Relaxed crystal structures

Pb2CuTeO6 (I4/m), relaxed in r2SCAN+rVV10:
{"group": "I4/m", "cell": {"a": 5.399, "c": 8.765}, "sites": [["Pb", "4d", 0, 0.5, 0.25], ["Cu", "2a", 0, 0, 0], ["Te", "2b", 0, 0, 0.5], ["O", "8h", 0.303, 0.2001, 0], ["O", "4e", 0, 0, 0.28]]}

CaPb2OsO6 (P21/c), relaxed in r2SCAN+rVV10:
{"group": "P2_1/n", "cell": {"a": 5.771, "b": 5.813, "c": 8.179, "beta": 89.81}, "sites": [["Pb", "4e", 0.5071, 0.5354, 0.2494], ["Ca", "2c", 0, 0.5, 0], ["Os", "2b", 0.5, 0, 0], ["O", "4e", 0.2331, 0.1865, -0.0457], ["O", "4e", 0.3221, 0.7271, -0.0462], ["O", "4e", 0.4099, -0.0247, 0.2267]]}

Pb2ScOsO6 (C2/m), relaxed in r2SCAN+rVV10:
{"group": "C2/m", "cell": {"a": 9.779, "b": 5.664, "c": 5.708, "beta": 125.44}, "sites": [["Pb", "4i", 0.249, 0, 0.7403], ["Sc", "2a", 0, 0, 0], ["Os", "2d", 0, 0.5, 0.5], ["O", "4i", 0.2584, 0, 0.2033], ["O", "8j", 0.0317, 0.2574, 0.2912]]}

Pb2AlOsO6 (Fm-3m), relaxed in r2SCAN+rVV10:
{"group": "Fm-3m", "cell": {"a": 7.761}, "sites": [["Pb", "8c", 0.25, 0.25, 0.25], ["Al", "4b", 0.5, 0.5, 0.5], ["Os", "4a", 0, 0, 0], ["O", "24e", 0.2529, 0, 0]]}

Pb2NiMoO6 (Fm-3m), relaxed in r2SCAN+rVV10:
{"group": "Fm-3m", "cell": {"a": 7.885}, "sites": [["Pb", "8c", 0.25, 0.25, 0.25], ["Ni", "4b", 0.5, 0.5, 0.5], ["Mo", "4a", 0, 0, 0], ["O", "24e", 0.2429, 0, 0]]}

Pb2TiTcO6 (Fm-3m), relaxed in r2SCAN+rVV10:
{"group": "Fm-3m", "cell": {"a": 7.9}, "sites": [["Pb", "8c", 0.25, 0.25, 0.25], ["Ti", "4b", 0.5, 0.5, 0.5], ["Tc", "4a", 0, 0, 0], ["O", "24e", 0.2523, 0, 0]]}

NaPbTiOsO6 (F-43m), relaxed in r2SCAN+rVV10:
{"group": "F-43m", "cell": {"a": 7.774}, "sites": [["Na", "4c", 0.25, 0.25, 0.25], ["Pb", "4d", 0.75, 0.75, 0.75], ["Ti", "4b", 0.5, 0.5, 0.5], ["Os", "4a", 0, 0, 0], ["O", "24f", 0.2493, 0, 0]]}

NaPbTiRuO6 (F-43m), relaxed in r2SCAN+rVV10:
{"group": "F-43m", "cell": {"a": 7.749}, "sites": [["Na", "4c", 0.25, 0.25, 0.25], ["Pb", "4d", 0.75, 0.75, 0.75], ["Ti", "4b", 0.5, 0.5, 0.5], ["Ru", "4a", 0, 0, 0], ["O", "24f", 0.2492, 0, 0]]}

KPbTaTcO6 (F-43m), relaxed in r2SCAN:
{"group": "F-43m", "cell": {"a": 7.978}, "sites": [["K", "4c", 0.25, 0.25, 0.25], ["Pb", "4d", 0.75, 0.75, 0.75], ["Ta", "4b", 0.5, 0.5, 0.5], ["Tc", "4a", 0, 0, 0], ["O", "24f", 0.2512, 0, 0]]}

KPbNbTcO6 (F-43m), relaxed in r2SCAN+rVV10:
{"group": "F-43m", "cell": {"a": 7.956}, "sites": [["K", "4c", 0.25, 0.25, 0.25], ["Pb", "4d", 0.75, 0.75, 0.75], ["Nb", "4b", 0.5, 0.5, 0.5], ["Tc", "4a", 0, 0, 0], ["O", "24f", 0.2506, 0, 0]]}

KPbNbTcO6 (F-43m), relaxed in HSE06+D3:
{"group": "F-43m", "cell": {"a": 7.898}, "sites": [["K", "4c", 0.25, 0.25, 0.25], ["Pb", "4d", 0.75, 0.75, 0.75], ["Nb", "4b", 0.5, 0.5, 0.5], ["Tc", "4a", 0, 0, 0], ["O", "24f", 0.251, 0, 0]]}

NaPbNbTcO6 (P1), relaxed in r2SCAN+rVV10:
{"group": "P1", "cell": {"a": 5.564, "b": 5.564, "c": 5.57, "alpha": 119.83, "beta": 119.75, "gamma": 90.3}, "sites": [["Na", "1a", 0, 0, 0], ["Pb", "1a", 0.5117, 0.4982, 0.0098], ["Nb", "1a", 0.256, 0.7493, 0.5047], ["Tc", "1a", 0.7549, 0.2481, 0.5047], ["O", "1a", 0.0558, 0.491, 0.5463], ["O", "1a", 0.4423, 0.005, 0.4507], ["O", "1a", 0.532, 0.0218, 0.004], ["O", "1a", 0.5393, 0.5343, 0.5087], ["O", "1a", 0.9748, 0.9671, 0.5103], ["O", "1a", 0.9812, 0.4713, 0.0051]]}

KPbNbTcO6 (P4/nmm), relaxed in r2SCAN+rVV10:
{"group": "P4/nmm", "origin": 2, "cell": {"a": 5.625, "c": 7.976}, "sites": [["K", "2a", 0.75, 0.25, 0], ["Pb", "2b", 0.75, 0.25, 0.5], ["Nb", "2c", 0.25, 0.25, 0.2417], ["Tc", "2c", 0.25, 0.25, 0.7505], ["O", "2c", 0.25, 0.25, 0.0018], ["O", "2c", 0.25, 0.25, 0.501], ["O", "8j", 0.4993, 0.4993, 0.2564]]}

KPbNbTcO6 (P4mm), relaxed in r2SCAN+rVV10:
{"group": "P4mm", "cell": {"a": 3.982, "c": 7.961}, "sites": [["K", "1a", 0, 0, 0], ["Pb", "1a", 0, 0, 0.529], ["Nb", "1b", 0.5, 0.5, 0.2513], ["Tc", "1b", 0.5, 0.5, 0.7595], ["O", "1b", 0.5, 0.5, 0.0104], ["O", "1b", 0.5, 0.5, 0.5056], ["O", "2c", 0.5, 0, 0.2604], ["O", "2c", 0.5, 0, 0.7491]]}

KPbNbTcO6 (P4mm), relaxed in r2SCAN+rVV10:
{"group": "P4mm", "cell": {"a": 3.982, "c": 15.946}, "sites": [["K", "1a", 0, 0, 0], ["K", "1a", 0, 0, 0.2513], ["Pb", "1a", 0, 0, 0.5146], ["Pb", "1a", 0, 0, 0.7651], ["Nb", "1b", 0.5, 0.5, 0.124], ["Nb", "1b", 0.5, 0.5, 0.3758], ["Tc", "1b", 0.5, 0.5, 0.6298], ["Tc", "1b", 0.5, 0.5, 0.8793], ["O", "1b", 0.5, 0.5, 0.0043], ["O", "1b", 0.5, 0.5, 0.2558], ["O", "1b", 0.5, 0.5, 0.5032], ["O", "1b", 0.5, 0.5, 0.7538], ["O", "2c", 0.5, 0, 0.1293], ["O", "2c", 0.5, 0, 0.3812], ["O", "2c", 0.5, 0, 0.6253], ["O", "2c", 0.5, 0, 0.8741]]}

KPbNbTcO6 (Ima2), relaxed in r2SCAN+rVV10:
{"group": "Ima2", "cell": {"a": 7.267, "b": 10.548, "c": 7.544}, "sites": [["K", "4b", 0.25, 0.2357, 0], ["Pb", "4a", 0, 0, 0.2759], ["Nb", "4b", 0.25, 0.7387, 0.4903], ["Tc", "4a", 0, 0, 0.7276], ["O", "4b", 0.25, 0.0611, 0.7266], ["O", "4b", 0.25, 0.6854, 0.7309], ["O", "8c", 0.0569, 0.6227, 0.0314], ["O", "8c", 0.061, 0.6246, 0.4133]]}
